Relaxed structures from a DFT study of CH3C(O)CHC(O)CO adsorbed on Cu(111)

They can include metastable forms and reference structures, such as a clean host or a free molecule. Learned potentials proposed many of the starting structures, and made any amorphous part.

A slab (C5Cu64H4O3), relaxed in rev-vdW-DF2 with the first 32 atoms held:
76
Lattice="10.2041 0 0 -5.102 8.837 0 0 0 25" pbc="T T F"
Cu 1.276 0.736 6
Cu 3.826 0.736 6
Cu 6.378 0.736 6
Cu 8.929 0.736 6
Cu 0 2.946 6
Cu 2.551 2.946 6
Cu 5.102 2.946 6
Cu 7.653 2.946 6
Cu -1.276 5.155 6
Cu 1.275 5.155 6
Cu 3.826 5.155 6
Cu 6.378 5.155 6
Cu -2.551 7.364 6
Cu 0 7.364 6
Cu 2.551 7.364 6
Cu 5.102 7.364 6
Cu 0 0 8.083
Cu 2.551 0 8.083
Cu 5.102 0 8.083
Cu 7.653 0 8.083
Cu -1.276 2.209 8.083
Cu 1.275 2.209 8.083
Cu 3.826 2.209 8.083
Cu 6.378 2.209 8.083
Cu -2.551 4.418 8.083
Cu 0 4.418 8.083
Cu 2.551 4.418 8.083
Cu 5.102 4.418 8.083
Cu -3.827 6.628 8.083
Cu -1.276 6.628 8.083
Cu 1.276 6.628 8.083
Cu 3.826 6.628 8.083
Cu 5.065 1.489 10.133
Cu 7.616 1.495 10.127
Cu -1.311 3.699 10.134
Cu 1.244 3.699 10.141
Cu 3.8 3.698 10.129
Cu -0.036 5.913 10.137
Cu 2.519 5.915 10.13
Cu -1.317 8.115 10.137
Cu 1.244 8.126 10.133
Cu -0.018 1.48 10.164
Cu 2.506 1.479 10.166
Cu 6.344 3.723 10.166
Cu -2.599 5.912 10.173
Cu 5.089 5.919 10.19
Cu -3.864 8.119 10.221
Cu 3.815 8.111 10.161
Cu 3.81 0.765 12.195
Cu 6.334 0.766 12.199
Cu 8.85 0.787 12.168
Cu 5.052 2.949 12.181
Cu -0.043 2.998 12.19
Cu 2.521 2.993 12.19
Cu 7.623 2.953 12.188
Cu -1.282 5.155 12.182
Cu 1.236 5.184 12.204
Cu 3.743 5.157 12.15
Cu -2.502 7.361 12.24
Cu -0.007 7.391 12.187
Cu 2.483 7.39 12.186
Cu 1.242 0.841 12.275
Cu 6.365 5.14 12.304
Cu 4.985 7.377 12.287
C -2.701 7.471 14.198
O 1.003 0.54 14.305
O 5.953 5.143 14.34
C -4.096 8.106 14.359
C 4.951 7.292 14.526
C 5.023 5.874 14.792
H 4.067 7.836 14.873
O -1.945 7.22 15.089
H 3.813 4.198 15.37
H 3.022 5.799 15.626
C 3.97 5.245 15.661
H 4.33 5.257 16.703

A slab (C5Cu64H4O3), relaxed in rev-vdW-DF2 with the first 32 atoms held:
76
Lattice="10.2041 0 0 -5.102 8.837 0 0 0 25" pbc="T T F"
Cu 1.276 0.736 6
Cu 3.826 0.736 6
Cu 6.378 0.736 6
Cu 8.929 0.736 6
Cu 0 2.946 6
Cu 2.551 2.946 6
Cu 5.102 2.946 6
Cu 7.653 2.946 6
Cu -1.276 5.155 6
Cu 1.275 5.155 6
Cu 3.826 5.155 6
Cu 6.378 5.155 6
Cu -2.551 7.364 6
Cu 0 7.364 6
Cu 2.551 7.364 6
Cu 5.102 7.364 6
Cu 0 0 8.083
Cu 2.551 0 8.083
Cu 5.102 0 8.083
Cu 7.653 0 8.083
Cu -1.276 2.209 8.083
Cu 1.275 2.209 8.083
Cu 3.826 2.209 8.083
Cu 6.378 2.209 8.083
Cu -2.551 4.418 8.083
Cu 0 4.418 8.083
Cu 2.551 4.418 8.083
Cu 5.102 4.418 8.083
Cu -3.827 6.628 8.083
Cu -1.276 6.628 8.083
Cu 1.276 6.628 8.083
Cu 3.826 6.628 8.083
Cu -0.029 1.492 10.129
Cu 7.611 1.484 10.149
Cu -1.307 3.699 10.128
Cu 1.24 3.704 10.125
Cu -2.575 5.908 10.131
Cu -0.036 5.921 10.138
Cu 2.515 5.911 10.135
Cu 5.072 5.907 10.143
Cu -3.853 8.117 10.142
Cu 3.789 8.117 10.145
Cu 2.54 1.474 10.155
Cu 5.062 1.492 10.238
Cu 3.81 3.69 10.159
Cu 6.33 3.688 10.17
Cu -1.293 8.129 10.185
Cu 1.23 8.13 10.177
Cu 2.472 2.978 12.142
Cu 1.206 0.753 12.188
Cu 6.434 0.784 12.233
Cu 8.93 0.759 12.187
Cu -0.039 2.969 12.196
Cu 7.651 2.99 12.185
Cu -1.324 5.149 12.184
Cu 1.245 5.156 12.184
Cu 3.783 5.209 12.186
Cu 6.351 5.205 12.186
Cu -2.613 7.36 12.186
Cu 2.526 7.369 12.202
Cu 5.064 7.389 12.207
Cu 3.702 0.751 12.306
Cu 5.089 3.025 12.293
Cu -0.04 7.303 12.265
C -0.098 7.58 14.22
O 6.211 0.801 14.252
O 4.535 3.192 14.253
C 5.061 0.28 14.361
C 3.806 0.94 14.53
C 3.739 2.363 14.783
H 2.997 0.32 14.927
O -0.17 6.794 15.12
H 2.473 3.928 15.534
H 1.784 2.272 15.705
C 2.702 2.875 15.743
H 3.102 2.804 16.769

A slab (C5Cu64H4O3), relaxed in rev-vdW-DF2 with the first 32 atoms held:
76
Lattice="10.2041 0 0 -5.102 8.837 0 0 0 25" pbc="T T F"
Cu 1.276 0.736 6
Cu 3.826 0.736 6
Cu 6.378 0.736 6
Cu 8.929 0.736 6
Cu 0 2.946 6
Cu 2.551 2.946 6
Cu 5.102 2.946 6
Cu 7.653 2.946 6
Cu -1.276 5.155 6
Cu 1.275 5.155 6
Cu 3.826 5.155 6
Cu 6.378 5.155 6
Cu -2.551 7.364 6
Cu 0 7.364 6
Cu 2.551 7.364 6
Cu 5.102 7.364 6
Cu 0 0 8.083
Cu 2.551 0 8.083
Cu 5.102 0 8.083
Cu 7.653 0 8.083
Cu -1.276 2.209 8.083
Cu 1.275 2.209 8.083
Cu 3.826 2.209 8.083
Cu 6.378 2.209 8.083
Cu -2.551 4.418 8.083
Cu 0 4.418 8.083
Cu 2.551 4.418 8.083
Cu 5.102 4.418 8.083
Cu -3.827 6.628 8.083
Cu -1.276 6.628 8.083
Cu 1.276 6.628 8.083
Cu 3.826 6.628 8.083
Cu -0.03 1.488 10.137
Cu 2.53 1.478 10.145
Cu 5.059 1.486 10.149
Cu 7.621 1.488 10.132
Cu 1.238 3.697 10.132
Cu 3.795 3.695 10.141
Cu 6.35 3.698 10.133
Cu 2.521 5.914 10.129
Cu 5.076 5.912 10.137
Cu 3.794 8.123 10.13
Cu -1.307 3.716 10.162
Cu -2.567 5.91 10.188
Cu -0.052 5.926 10.195
Cu -3.844 8.112 10.152
Cu -1.307 8.116 10.221
Cu 1.223 8.112 10.161
Cu 1.283 5.162 12.148
Cu 1.226 0.771 12.196
Cu 6.358 0.784 12.183
Cu 8.889 0.757 12.195
Cu -0.029 2.939 12.185
Cu 7.598 2.944 12.18
Cu 2.506 2.986 12.188
Cu 5.069 2.997 12.192
Cu 3.788 5.177 12.205
Cu 6.3 5.15 12.188
Cu -2.678 7.357 12.234
Cu 2.543 7.388 12.186
Cu 5.025 7.383 12.185
Cu 3.792 0.842 12.272
Cu -1.338 5.128 12.286
Cu 0.046 7.397 12.306
C 3.849 0.562 14.227
O -0.777 4.948 14.244
O -2.46 7.34 14.257
C -1.31 7.86 14.366
C -0.055 7.2 14.533
C 0.015 5.777 14.781
H 0.753 7.82 14.932
O 3.921 1.341 15.133
H 1.265 4.207 15.54
C 1.049 5.263 15.743
H 1.973 5.857 15.695
H 0.655 5.347 16.769

A slab (C5Cu64H4O3), relaxed in rev-vdW-DF2 with the first 32 atoms held:
76
Lattice="10.2041 0 0 -5.102 8.837 0 0 0 25" pbc="T T F"
Cu 1.276 0.736 6
Cu 3.826 0.736 6
Cu 6.378 0.736 6
Cu 8.929 0.736 6
Cu 0 2.946 6
Cu 2.551 2.946 6
Cu 5.102 2.946 6
Cu 7.653 2.946 6
Cu -1.276 5.155 6
Cu 1.275 5.155 6
Cu 3.826 5.155 6
Cu 6.378 5.155 6
Cu -2.551 7.364 6
Cu 0 7.364 6
Cu 2.551 7.364 6
Cu 5.102 7.364 6
Cu 0 0 8.083
Cu 2.551 0 8.083
Cu 5.102 0 8.083
Cu 7.653 0 8.083
Cu -1.276 2.209 8.083
Cu 1.275 2.209 8.083
Cu 3.826 2.209 8.083
Cu 6.378 2.209 8.083
Cu -2.551 4.418 8.083
Cu 0 4.418 8.083
Cu 2.551 4.418 8.083
Cu 5.102 4.418 8.083
Cu -3.827 6.628 8.083
Cu -1.276 6.628 8.083
Cu 1.276 6.628 8.083
Cu 3.826 6.628 8.083
Cu 7.625 1.482 10.14
Cu 6.343 3.701 10.137
Cu 2.532 5.909 10.124
Cu 5.076 5.907 10.136
Cu -3.852 8.128 10.135
Cu 3.806 8.119 10.128
Cu -0.031 1.502 10.162
Cu 2.521 1.504 10.164
Cu 5.069 1.487 10.15
Cu -1.292 3.701 10.166
Cu 1.248 3.684 10.156
Cu 3.779 3.686 10.165
Cu -2.569 5.9 10.159
Cu -0.035 5.915 10.167
Cu -1.292 8.105 10.176
Cu 1.227 8.104 10.18
Cu 1.314 5.221 12.107
Cu 1.243 0.741 12.214
Cu 8.884 0.736 12.199
Cu 3.792 0.761 12.194
Cu 6.347 0.763 12.201
Cu -0.057 2.889 12.235
Cu 7.586 2.945 12.177
Cu 5.076 2.964 12.201
Cu -1.357 5.192 12.225
Cu 3.823 5.182 12.198
Cu 6.33 5.171 12.207
Cu -2.622 7.391 12.194
Cu 2.559 7.4 12.176
Cu 5.07 7.386 12.204
Cu -0.028 7.385 12.325
Cu 2.527 2.956 12.351
O -0.012 4.276 13.788
C 2.183 3.411 14.276
O -0.097 7.215 14.319
C 1.093 4.487 14.442
O 2.815 2.961 15.195
C 1.406 5.596 15.224
C 0.74 6.855 15.205
H 1.721 8.655 15.776
H 2.273 5.486 15.877
C 1.096 7.878 16.25
H 0.181 8.375 16.6
H 1.644 7.449 17.098

A slab (C5Cu64H4O3), relaxed in rev-vdW-DF2 with the first 32 atoms held:
76
Lattice="10.2041 0 0 -5.102 8.837 0 0 0 25" pbc="T T F"
Cu 1.276 0.736 6
Cu 3.826 0.736 6
Cu 6.378 0.736 6
Cu 8.929 0.736 6
Cu 0 2.946 6
Cu 2.551 2.946 6
Cu 5.102 2.946 6
Cu 7.653 2.946 6
Cu -1.276 5.155 6
Cu 1.275 5.155 6
Cu 3.826 5.155 6
Cu 6.378 5.155 6
Cu -2.551 7.364 6
Cu 0 7.364 6
Cu 2.551 7.364 6
Cu 5.102 7.364 6
Cu 0 0 8.083
Cu 2.551 0 8.083
Cu 5.102 0 8.083
Cu 7.653 0 8.083
Cu -1.276 2.209 8.083
Cu 1.275 2.209 8.083
Cu 3.826 2.209 8.083
Cu 6.378 2.209 8.083
Cu -2.551 4.418 8.083
Cu 0 4.418 8.083
Cu 2.551 4.418 8.083
Cu 5.102 4.418 8.083
Cu -3.827 6.628 8.083
Cu -1.276 6.628 8.083
Cu 1.276 6.628 8.083
Cu 3.826 6.628 8.083
Cu 2.524 1.48 10.147
Cu 5.068 1.479 10.149
Cu 7.629 1.481 10.134
Cu 3.79 3.694 10.141
Cu 6.347 3.696 10.129
Cu 2.52 5.909 10.128
Cu 5.071 5.908 10.136
Cu 1.243 8.116 10.138
Cu 3.802 8.117 10.131
Cu -0.027 1.507 10.167
Cu -1.3 3.702 10.168
Cu 1.227 3.696 10.164
Cu -2.57 5.902 10.183
Cu -0.051 5.923 10.189
Cu -3.836 8.102 10.172
Cu -1.31 8.105 10.17
Cu 1.238 0.748 12.21
Cu 8.892 0.737 12.186
Cu 3.781 0.762 12.221
Cu 6.367 0.783 12.193
Cu 7.557 2.929 12.158
Cu 2.52 2.957 12.196
Cu 5.038 2.959 12.202
Cu -1.344 5.129 12.242
Cu 6.281 5.135 12.166
Cu 1.28 5.202 12.158
Cu 3.782 5.167 12.207
Cu 2.546 7.381 12.193
Cu 5.048 7.376 12.194
Cu -0.018 2.922 12.288
Cu -2.619 7.391 12.281
Cu 0.028 7.473 12.252
O -0.776 3.921 13.964
O -2.063 6.448 14.037
C -0.209 7.948 14.205
C -0.935 6.683 14.602
O 0.275 8.792 14.917
C -0.148 4.385 15.003
H 1.555 3.101 15.08
C -0.183 5.743 15.34
C 0.733 3.425 15.744
H 0.157 2.523 16.002
H 0.552 6.126 16.05
H 1.158 3.867 16.652
